Relaxed structures: P42/mnm MgF2(110) on Fd-3m C(110)

3 cells of MgF2(110) on 6 of C(110), with [1-10] along [1-1-1]; the film is strained by −4.0% and −5.0% in the plane and +1.6% along its normal. The learned potential PET-MAD placed the film on the substrate, for up to three pairs of terminations. DFT then relaxed up to 6 Å on each side of the interface, with the rest of the substrate held and the rest of the film rigid, and the same atoms of each slab alone.

The interface (132 C, 72 F, 12 H and 36 Mg atoms), relaxed in r2SCAN+rVV10:
252
Lattice="5.0329 3.5588 0 -5.0329 7.1176 0 0 0 48" pbc="T T F"
H -0.001 1.197 6.577
H -1.259 3.25 6.577
H 1.258 3.25 6.577
H 3.774 3.25 6.577
H -2.518 4.755 6.577
H -0.001 4.755 6.577
H 2.515 4.755 6.577
H -3.775 6.809 6.577
H -1.259 6.809 6.577
H 1.258 6.809 6.577
H -2.518 8.314 6.577
H -0.001 8.314 6.577
C 0 1.797 7.488
C 2.516 1.797 7.488
C -1.258 2.65 7.488
C 1.258 2.65 7.488
C -2.517 5.356 7.488
C 0 5.356 7.488
C 2.516 5.356 7.488
C -3.775 6.209 7.488
C -1.258 6.209 7.488
C 1.258 6.209 7.488
C 0 8.915 7.488
C -1.258 9.768 7.488
C 0 0.886 8.717
C -1.259 3.561 8.717
C 1.258 3.561 8.717
C 3.774 3.561 8.717
C -2.517 4.444 8.717
C 0 4.444 8.717
C 2.516 4.444 8.717
C -3.775 7.12 8.717
C -1.259 7.12 8.717
C 1.258 7.12 8.717
C -2.517 8.003 8.717
C 0 8.003 8.717
C 0 1.778 9.973
C -1.259 2.669 9.973
C 1.258 2.669 9.973
C 3.774 2.669 9.973
C -2.516 5.337 9.973
C 0 5.337 9.973
C 2.517 5.337 9.973
C -3.775 6.227 9.973
C -1.259 6.228 9.973
C 1.258 6.228 9.973
C -2.516 8.896 9.973
C 0 8.896 9.973
C 0 0.89 11.227
C -1.258 3.559 11.227
C 1.258 3.559 11.227
C 3.775 3.559 11.227
C -2.517 4.449 11.227
C 0 4.449 11.227
C 2.517 4.448 11.227
C -3.775 7.118 11.227
C -1.258 7.118 11.227
C 1.258 7.118 11.227
C -2.517 8.007 11.227
C 0 8.007 11.227
C 0 1.779 12.485
C 2.516 1.779 12.485
C -1.258 2.669 12.485
C 1.258 2.669 12.485
C 3.775 2.669 12.485
C -2.517 5.338 12.485
C 0 5.338 12.485
C 2.517 5.338 12.485
C -3.775 6.228 12.485
C -1.258 6.228 12.485
C 1.258 6.228 12.485
C 0 8.897 12.485
C 0 0.89 13.744
C -1.258 3.559 13.744
C 1.258 3.559 13.744
C 3.775 3.559 13.744
C -2.517 4.449 13.744
C 0 4.449 13.744
C 2.517 4.448 13.744
C -3.775 7.118 13.744
C -1.258 7.118 13.744
C 1.258 7.118 13.744
C -2.517 8.007 13.744
C 0 8.007 13.744
C 0 1.779 15.002
C 2.516 1.779 15.002
C -1.258 2.669 15.002
C 1.258 2.669 15.002
C 3.775 2.669 15.002
C -2.517 5.338 15.002
C 0 5.338 15.002
C 2.517 5.338 15.002
C -3.775 6.228 15.002
C -1.258 6.228 15.002
C 1.258 6.228 15.002
C 0 8.897 15.002
C 0 0.89 16.26
C -1.258 3.559 16.26
C 1.258 3.559 16.26
C 3.775 3.559 16.26
C -2.517 4.449 16.26
C 0 4.449 16.26
C 2.517 4.448 16.26
C -3.775 7.118 16.26
C -1.258 7.118 16.26
C 1.258 7.118 16.26
C -2.517 8.007 16.26
C 0 8.007 16.26
C 0.003 1.783 17.511
C 2.521 1.783 17.515
C -1.256 2.666 17.511
C 1.262 2.665 17.514
C -2.516 5.343 17.511
C -0.001 5.343 17.512
C 2.518 5.341 17.514
C -3.774 6.226 17.514
C -1.258 6.226 17.514
C 1.258 6.223 17.513
C 0.003 8.898 17.514
C -1.254 9.783 17.514
C 0.001 0.854 18.808
C -1.256 3.594 18.808
C 1.257 3.59 18.805
C 3.776 3.592 18.805
C -2.514 4.413 18.804
C 0.001 4.416 18.803
C 2.516 4.411 18.804
C -3.771 7.154 18.81
C -1.256 7.15 18.808
C 1.261 7.15 18.806
C -2.513 7.975 18.809
C 0.002 7.973 18.808
C 0.005 1.891 19.843
C -1.257 2.554 19.841
C -2.511 5.444 19.849
C 2.518 1.886 19.873
C 1.261 2.571 19.876
C 0.005 5.442 19.865
C 2.52 5.433 19.868
C -3.772 6.117 19.851
C -1.253 6.123 19.87
C 1.266 6.119 19.862
C 0.004 8.999 19.872
C -1.254 9.681 19.86
F 0.175 0.889 22.346
F -1.486 3.432 22.367
F -2.682 6.065 22.619
F 2.668 4.526 23.228
F 0.865 6.907 23.264
F -0.691 9.112 23.278
Mg -0.779 2.07 23.484
Mg -2.514 4.399 23.612
Mg -4.195 6.775 23.604
Mg -1.072 7.202 23.687
Mg 2.645 2.715 23.848
F 0.77 3.147 23.835
Mg 0.941 5.062 23.842
F -0.892 5.346 24.125
F -2.77 8.006 24.089
F -0.243 0.707 24.931
F -1.873 3.031 24.934
F -3.498 5.486 24.977
F 1.056 5.09 25.747
F -0.731 7.439 25.665
F 2.692 2.777 25.753
F 0.205 2.755 26.83
Mg 0.016 0.848 26.943
Mg -1.656 3.214 26.945
F -1.466 5.115 26.889
F -3.161 7.512 26.882
Mg -3.316 5.605 26.978
Mg 0.045 6.209 27.01
Mg -1.624 8.57 27.016
Mg 1.727 3.83 27.074
F 1.558 7.284 27.089
F -0.107 9.64 27.094
F 3.245 4.906 27.153
F 2.537 2.622 28.331
F 0.859 4.995 28.331
F -0.818 7.367 28.331
F 0.025 0.847 28.992
F -1.652 3.219 28.992
F -3.33 5.592 28.992
Mg -0.815 2.031 30.309
Mg 2.54 2.625 30.309
F 0.701 3.106 30.314
Mg -2.493 4.404 30.309
F 2.701 4.515 30.305
Mg 0.862 4.997 30.309
F -0.977 5.479 30.314
Mg -4.17 6.777 30.309
F 1.023 6.888 30.305
Mg -0.816 7.37 30.309
F -2.654 7.851 30.314
F -0.655 9.26 30.305
F 0.02 0.843 31.626
F -1.657 3.215 31.626
F -3.335 5.588 31.626
F 2.542 2.626 32.287
F 0.864 4.999 32.287
F -0.813 7.371 32.287
Mg 0.023 0.845 33.604
F 0.184 2.736 33.599
Mg -1.655 3.218 33.604
Mg 1.701 3.811 33.604
F 3.218 4.886 33.609
F -1.493 5.108 33.599
Mg -3.332 5.59 33.604
Mg 0.024 6.183 33.604
F 1.54 7.258 33.609
F -3.171 7.481 33.599
Mg -1.654 8.556 33.604
F -0.138 9.631 33.609
F 2.537 2.622 34.921
F 0.859 4.995 34.921
F -0.818 7.367 34.921
F 0.025 0.847 35.582
F -1.652 3.219 35.582
F -3.33 5.592 35.582
Mg -0.815 2.032 36.854
F 0.7 3.103 36.933
Mg -2.493 4.404 36.854
F 2.702 4.518 36.925
F -0.977 5.475 36.933
Mg -4.17 6.777 36.854
F 1.024 6.89 36.925
F -2.655 7.848 36.933
F -0.653 9.263 36.925
Mg 2.54 2.624 36.98
Mg 0.862 4.997 36.98
Mg -0.816 7.369 36.98
F 0.023 0.844 38.183
F -1.655 3.217 38.183
F -3.332 5.589 38.183
F 2.541 2.626 38.973
F 0.863 4.999 38.973
F -0.814 7.371 38.973
Mg 0.025 0.844 40.076
Mg -1.653 3.217 40.076
Mg -3.33 5.59 40.076
F 0.152 2.714 40.349
F 3.255 4.907 40.346
F -1.526 5.086 40.349
F 1.577 7.28 40.346
F -3.203 7.459 40.349
F -0.101 9.652 40.346
Mg 1.702 3.814 40.424
Mg 0.024 6.186 40.424
Mg -1.653 8.559 40.424
F 2.542 2.628 41.615
F 0.864 5.001 41.615
F -0.814 7.373 41.615

The strained slab of P42/mnm MgF2(110) alone (72 F and 36 Mg atoms), relaxed in r2SCAN+rVV10:
108
Lattice="5.0329 3.5588 0 -5.0329 7.1176 0 0 0 33.6" pbc="T T F"
F 0.313 0.99 7.17
F -1.367 3.358 7.169
F -3.051 5.728 7.167
F 2.66 4.426 8.072
F 0.985 6.8 8.071
F -0.696 9.175 8.072
Mg -0.785 1.992 8.317
Mg -2.461 4.366 8.315
Mg -4.139 6.738 8.316
Mg 2.576 2.589 8.636
Mg 0.901 4.964 8.637
Mg -0.772 7.339 8.638
F 0.747 3.077 8.78
F -0.929 5.451 8.775
F -2.604 7.819 8.777
F -0.133 0.673 9.743
F -1.812 3.046 9.742
F -3.49 5.417 9.741
F 2.721 2.69 10.543
F 1.044 5.064 10.543
F -0.633 7.436 10.544
Mg 0.073 0.818 11.741
F 0.252 2.725 11.675
Mg -1.605 3.191 11.741
F -1.426 5.097 11.674
Mg -3.283 5.563 11.74
F -3.103 7.469 11.675
Mg 1.773 3.8 11.859
F 3.289 4.872 11.918
Mg 0.095 6.172 11.861
F 1.612 7.244 11.919
Mg -1.582 8.545 11.86
F -0.066 9.617 11.918
F 2.583 2.593 13.143
F 0.905 4.966 13.143
F -0.772 7.338 13.143
F 0.072 0.818 13.804
F -1.606 3.19 13.804
F -3.284 5.563 13.804
Mg -0.769 2.003 15.121
Mg 2.586 2.596 15.121
F 0.747 3.078 15.126
Mg -2.447 4.375 15.121
F 2.747 4.486 15.116
Mg 0.908 4.968 15.121
F -0.93 5.45 15.126
Mg -4.124 6.748 15.121
F 1.069 6.859 15.116
Mg -0.769 7.341 15.121
F -2.608 7.823 15.126
F -0.608 9.231 15.116
F 0.067 0.814 16.438
F -1.611 3.186 16.438
F -3.289 5.559 16.438
F 2.588 2.597 17.099
F 0.911 4.97 17.099
F -0.767 7.342 17.099
Mg 0.069 0.816 18.416
F 0.23 2.707 18.411
Mg -1.608 3.189 18.416
Mg 1.748 3.782 18.416
F 3.264 4.857 18.421
F -1.447 5.079 18.411
Mg -3.286 5.561 18.416
Mg 0.07 6.154 18.416
F 1.586 7.229 18.421
F -3.125 7.452 18.411
Mg -1.608 8.527 18.416
F -0.091 9.602 18.421
F 2.583 2.593 19.733
F 0.905 4.966 19.733
F -0.772 7.338 19.733
F 0.072 0.818 20.394
F -1.606 3.19 20.394
F -3.284 5.563 20.394
Mg -0.769 2.003 21.665
F 0.747 3.074 21.745
Mg -2.446 4.375 21.665
F 2.748 4.489 21.736
F -0.931 5.446 21.745
Mg -4.124 6.748 21.665
F 1.071 6.861 21.736
F -2.609 7.819 21.745
F -0.607 9.234 21.736
Mg 2.586 2.595 21.791
Mg 0.908 4.968 21.791
Mg -0.769 7.34 21.791
F 0.069 0.815 22.995
F -1.609 3.188 22.995
F -3.286 5.56 22.995
F 2.587 2.597 23.784
F 0.91 4.97 23.784
F -0.768 7.342 23.784
Mg 0.071 0.815 24.888
Mg -1.607 3.188 24.888
Mg -3.284 5.561 24.888
F 0.198 2.685 25.16
Mg 1.748 3.785 25.236
F 3.301 4.878 25.157
F -1.48 5.057 25.16
Mg 0.07 6.157 25.236
F 1.623 7.251 25.157
F -3.157 7.43 25.16
Mg -1.607 8.53 25.236
F -0.054 9.623 25.157
F 2.588 2.599 26.427
F 0.91 4.972 26.427
F -0.768 7.344 26.427
